Relaxed structures: Aea2 Si2CN4(100) on Fm-3m RbI(100)

3 cells of Si2CN4(100) on 4 of RbI(100), with [013] along [011]; the film is strained by +5.0% and +0.9% in the plane and −2.9% along its normal. The learned potential PET-MAD placed the film on the substrate, for up to three pairs of terminations. DFT then relaxed up to 6 Å on each side of the interface, with the rest of the substrate held and the rest of the film rigid, and the same atoms of each slab alone.

The interface (21 C, 20 I, 84 N, 20 Rb and 42 Si atoms), relaxed in r2SCAN+rVV10:
187
Lattice="10.3452 0 0 0 10.3452 0 0 0 48" pbc="T T F"
I 2.586 2.59 6.731
I 7.758 2.59 6.731
I 2.586 7.763 6.731
I 7.758 7.763 6.731
Rb 0.001 0.005 6.755
Rb 5.174 0.005 6.755
Rb 0.001 5.177 6.755
Rb 5.174 5.177 6.755
I 5.168 0.002 10.401
I 10.34 0.002 10.401
Rb 2.597 2.596 10.394
Rb 7.77 2.596 10.394
I 5.168 5.175 10.401
I 10.34 5.175 10.401
Rb 2.597 7.769 10.394
Rb 7.77 7.769 10.394
Rb 0 0 14.059
Rb 5.173 0 14.059
I 2.586 2.586 14.059
I 7.759 2.586 14.059
Rb 0 5.173 14.059
Rb 5.173 5.173 14.059
I 2.586 7.759 14.059
I 7.759 7.759 14.059
Rb 7.786 2.555 17.546
I 5.08 0.008 17.693
I 10.317 5.248 17.733
Rb 2.608 7.707 17.674
Rb 7.714 7.802 17.741
Rb 2.521 2.638 17.79
I 5.178 5.162 17.789
I 0.073 10.265 17.781
I 8.048 2.406 20.924
Rb 5.147 0.292 21.314
I 7.556 7.884 21.336
I 2.516 2.863 21.414
Rb 10.199 5.319 21.471
Rb 0.001 10.286 21.541
Rb 5.555 4.906 21.553
I 2.735 7.875 21.94
N 3.692 0.192 23.91
N 7.028 3.683 23.904
N 0.183 7.038 23.921
Si 1.693 7.594 24.278
Si 4.925 0.546 24.94
C 0.34 2.283 24.948
N 9.763 3.086 24.89
Si 8.323 4.001 24.867
Si 2.458 0.22 25.021
N 1.269 1.508 25.01
C 3.808 5.743 25.004
N 2.902 6.548 24.954
C 7.277 9.19 25.025
N 6.369 10.022 24.987
Si 5.872 3.666 25.091
N 4.733 4.96 25.108
Si 9.399 7.106 25.126
N 8.199 8.419 25.08
N 1.618 9.079 25.278
N 5.029 2.22 25.44
N 8.498 5.651 25.408
N 3.597 0.398 26.555
N 7.069 3.824 26.556
N 10.271 7.356 26.672
Si 0.827 8.823 26.816
Si 7.719 5.437 26.929
Si 4.24 2.016 26.955
N 10.136 10.155 27.245
C 9.26 0.635 27.397
N 3.11 3.205 27.408
N 6.576 6.622 27.389
C 2.274 4.096 27.462
N 1.462 4.988 27.54
C 5.752 7.513 27.462
N 8.407 1.491 27.562
N 4.948 8.415 27.558
Si 7.115 2.588 27.834
Si 0.15 6.098 27.823
Si 3.634 9.497 27.826
N 5.593 1.77 28.027
N 9.034 5.197 28.029
N 2.137 8.646 27.984
N 3.847 0.033 29.327
N 7.295 3.482 29.327
N 0.398 6.93 29.327
Si 5.323 0.928 29.516
Si 8.772 4.376 29.516
Si 1.875 7.824 29.516
N 10.057 3.253 29.853
N 3.16 6.702 29.853
N 6.609 10.15 29.853
C 0.618 2.459 30.004
C 4.067 5.908 30.004
C 7.515 9.356 30.004
N 1.545 1.681 30.15
N 4.994 5.129 30.15
N 8.442 8.578 30.15
Si 2.544 0.286 30.466
Si 5.992 3.735 30.466
Si 9.441 7.183 30.466
N 5.102 2.248 30.647
N 8.55 5.696 30.647
N 1.653 9.145 30.647
N 3.376 0.522 31.979
N 6.825 3.97 31.979
N 10.273 7.419 31.979
Si 4.268 2.008 32.16
Si 7.716 5.456 32.16
Si 0.819 8.905 32.16
N 3.267 3.399 32.484
N 6.716 6.848 32.484
N 10.164 10.296 32.484
C 9.242 0.731 32.634
C 2.345 4.179 32.634
C 5.794 7.628 32.634
N 8.338 1.53 32.78
N 1.441 4.978 32.78
N 4.889 8.426 32.78
Si 7.048 2.652 33.11
Si 0.151 6.1 33.11
Si 3.6 9.548 33.11
N 5.572 1.755 33.297
N 9.02 5.203 33.297
N 2.123 8.652 33.297
N 3.847 0.033 34.617
N 7.295 3.482 34.617
N 0.398 6.93 34.617
Si 5.323 0.928 34.806
Si 8.772 4.376 34.806
Si 1.875 7.824 34.806
N 10.057 3.253 35.144
N 3.16 6.702 35.144
N 6.609 10.15 35.144
C 0.618 2.459 35.294
C 4.067 5.908 35.294
C 7.515 9.356 35.294
N 1.545 1.681 35.441
N 4.994 5.129 35.441
N 8.442 8.578 35.441
Si 2.544 0.286 35.757
Si 5.992 3.735 35.757
Si 9.441 7.183 35.757
N 5.102 2.248 35.938
N 8.55 5.696 35.938
N 1.653 9.145 35.938
N 3.392 0.516 37.265
N 6.84 3.965 37.265
N 10.288 7.413 37.265
Si 4.28 1.997 37.452
Si 7.728 5.445 37.452
Si 0.831 8.894 37.452
N 3.225 3.338 37.817
N 6.673 6.786 37.817
N 10.122 10.235 37.817
C 9.244 0.723 37.941
C 2.347 4.172 37.941
C 5.795 7.62 37.941
N 8.396 1.588 38.073
N 1.499 5.037 38.073
N 4.948 8.485 38.073
Si 7.074 2.654 38.402
Si 0.177 6.102 38.402
Si 3.626 9.551 38.402
N 5.579 1.78 38.594
N 9.027 5.228 38.594
N 2.13 8.676 38.594
N 3.811 0.096 39.919
N 7.259 3.545 39.919
N 0.362 6.993 39.919
Si 5.264 1.026 40.183
Si 8.712 4.475 40.183
Si 1.815 7.923 40.183
N 10.012 3.301 40.446
N 3.115 6.75 40.446
N 6.563 10.198 40.446
C 0.523 2.465 40.527
C 3.972 5.914 40.527
C 7.42 9.362 40.527
N 1.455 1.658 40.582
N 4.904 5.107 40.582
N 8.352 8.555 40.582
Si 2.254 0.186 40.662
Si 5.702 3.634 40.662
Si 9.15 7.082 40.662
N 5.073 2.274 41.279
N 8.521 5.722 41.279
N 1.624 9.171 41.279

The strained slab of Aea2 Si2CN4(100) alone (21 C, 84 N and 42 Si atoms), relaxed in r2SCAN+rVV10:
147
Lattice="10.3452 0 0 0 10.3452 0 0 0 30.72" pbc="T T F"
N 3.881 0.018 6.711
N 7.329 3.466 6.711
N 0.433 6.915 6.711
Si 5.256 0.624 7.315
Si 8.704 4.072 7.315
Si 1.807 7.521 7.315
N 10.161 3.252 7.385
N 3.264 6.7 7.385
N 6.712 10.149 7.385
C 0.642 2.343 7.463
C 4.09 5.791 7.463
C 7.539 9.239 7.463
N 1.482 1.489 7.552
N 4.931 4.938 7.552
N 8.379 8.386 7.552
Si 2.644 0.188 7.816
Si 6.093 3.636 7.816
Si 9.541 7.085 7.816
N 5.174 2.173 8.082
N 8.623 5.621 8.082
N 1.726 9.07 8.082
N 3.399 0.502 9.402
N 6.848 3.951 9.402
N 10.296 7.399 9.402
Si 4.272 1.998 9.591
Si 7.72 5.446 9.591
Si 0.823 8.894 9.591
N 3.217 3.332 9.917
N 6.666 6.781 9.917
N 10.114 10.229 9.917
C 9.24 0.724 10.059
C 2.344 4.173 10.06
C 5.792 7.621 10.059
N 8.392 1.588 10.2
N 1.496 5.037 10.2
N 4.944 8.485 10.2
Si 7.059 2.659 10.547
Si 0.162 6.107 10.547
Si 3.61 9.555 10.547
N 5.578 1.768 10.736
N 9.027 5.217 10.736
N 2.13 8.665 10.736
N 3.852 0.043 12.055
N 7.301 3.492 12.055
N 0.404 6.94 12.055
Si 5.329 0.938 12.244
Si 8.778 4.386 12.244
Si 1.881 7.835 12.244
N 10.063 3.263 12.582
N 3.166 6.712 12.582
N 6.614 10.16 12.582
C 0.624 2.47 12.732
C 4.072 5.918 12.732
C 7.521 9.367 12.732
N 1.551 1.691 12.879
N 4.999 5.14 12.879
N 8.448 8.588 12.879
Si 2.55 0.296 13.195
Si 5.998 3.745 13.195
Si 9.446 7.193 13.195
N 5.107 2.258 13.376
N 8.556 5.707 13.376
N 1.659 9.155 13.376
N 3.382 0.532 14.708
N 6.83 3.981 14.708
N 10.279 7.429 14.708
Si 4.273 2.018 14.888
Si 7.722 5.466 14.888
Si 0.825 8.915 14.888
N 3.273 3.409 15.213
N 6.721 6.858 15.213
N 10.17 10.306 15.213
C 9.248 0.741 15.363
C 2.351 4.189 15.363
C 5.8 7.638 15.363
N 8.343 1.54 15.509
N 1.446 4.988 15.509
N 4.895 8.437 15.509
Si 7.054 2.662 15.839
Si 0.157 6.11 15.839
Si 3.606 9.559 15.839
N 5.577 1.765 16.026
N 9.026 5.213 16.026
N 2.129 8.662 16.026
N 3.852 0.043 17.346
N 7.301 3.492 17.346
N 0.404 6.94 17.346
Si 5.329 0.938 17.535
Si 8.778 4.386 17.535
Si 1.881 7.835 17.535
N 10.063 3.263 17.873
N 3.166 6.712 17.873
N 6.614 10.16 17.873
C 0.624 2.47 18.023
C 4.072 5.918 18.023
C 7.521 9.367 18.023
N 1.551 1.691 18.169
N 4.999 5.14 18.169
N 8.448 8.588 18.169
Si 2.55 0.296 18.485
Si 5.998 3.745 18.485
Si 9.446 7.193 18.485
N 5.107 2.258 18.667
N 8.556 5.707 18.667
N 1.659 9.155 18.667
N 3.397 0.526 19.994
N 6.846 3.975 19.994
N 10.294 7.423 19.994
Si 4.285 2.007 20.181
Si 7.734 5.455 20.181
Si 0.837 8.904 20.181
N 3.231 3.348 20.546
N 6.679 6.796 20.546
N 10.128 10.245 20.546
C 9.249 0.733 20.669
C 2.353 4.182 20.669
C 5.801 7.63 20.669
N 8.402 1.599 20.801
N 1.505 5.047 20.801
N 4.953 8.495 20.801
Si 7.08 2.664 21.131
Si 0.183 6.113 21.131
Si 3.631 9.561 21.131
N 5.584 1.79 21.323
N 9.033 5.238 21.323
N 2.136 8.687 21.323
N 3.816 0.107 22.647
N 7.265 3.555 22.647
N 0.368 7.003 22.647
Si 5.269 1.037 22.912
Si 8.718 4.485 22.912
Si 1.821 7.934 22.912
N 10.017 3.312 23.175
N 3.121 6.76 23.175
N 6.569 10.208 23.175
N 1.461 1.669 23.311
C 0.529 2.475 23.256
N 4.909 5.117 23.311
C 3.978 5.924 23.256
N 8.358 8.565 23.311
C 7.426 9.372 23.256
Si 2.259 0.196 23.391
Si 5.708 3.644 23.391
Si 9.156 7.093 23.391
N 5.078 2.284 24.008
N 8.527 5.732 24.008
N 1.63 9.181 24.008
